Relaxed surfaces of Th7Rh3 (P63mc)

Miller indices refer to the conventional cell with roughly a = 10.0 Å, c = 6.3 Å. A slab's termination, or an adsorbate's site, needn't be the most stable one. Unless it was free, the lattice is the bulk crystal's, which may come from another functional.

A (10-10) slab (6 Rh and 14 Th atoms), relaxed in RPBE:
20
Lattice="6.3494 0 0 0 10.0992 0 0 0 22.8617" pbc="T T F"
Th 2.655 0 7.952
Th 4.878 3.048 8.271
Th 4.878 7.052 8.271
Rh 1.187 2.234 8.808
Rh 1.187 7.865 8.808
Th 1.645 5.05 9.194
Th 5.878 0 10.034
Rh 4.444 5.05 10.148
Th 2.911 1.869 11.036
Th 2.911 8.23 11.036
Th 6.085 3.181 11.825
Th 6.085 6.919 11.825
Rh 1.269 0 12.714
Th 2.703 5.05 12.828
Th 4.82 0 13.668
Rh 4.361 2.815 14.054
Rh 4.361 7.284 14.054
Th 1.704 2.002 14.59
Th 1.704 8.097 14.59
Th 5.83 5.05 14.91

A (10-10) slab with H added as an adsorbate (1 H, 6 Rh and 14 Th atoms), relaxed in RPBE with the first 10 atoms held:
21
Lattice="6.3494 0 0 0 10.0992 0 0 0 22.8617" pbc="T T F"
Th 2.655 0 6.702
Th 4.878 3.048 7.021
Th 4.878 7.052 7.021
Rh 1.187 2.234 7.558
Rh 1.187 7.865 7.558
Th 1.645 5.05 7.944
Th 5.878 0 8.784
Rh 4.444 5.05 8.898
Th 2.911 1.869 9.786
Th 2.911 8.23 9.786
Th 6.077 3.172 10.567
Th 6.075 6.909 10.571
Rh 1.261 0.005 11.445
Th 2.684 5.043 11.637
Th 4.834 10.085 12.409
Rh 4.416 2.769 12.791
Rh 4.373 7.32 12.79
Th 1.696 8.112 13.324
Th 1.725 2.042 13.365
H 1.69 4.387 13.725
Th 5.853 5.039 13.71
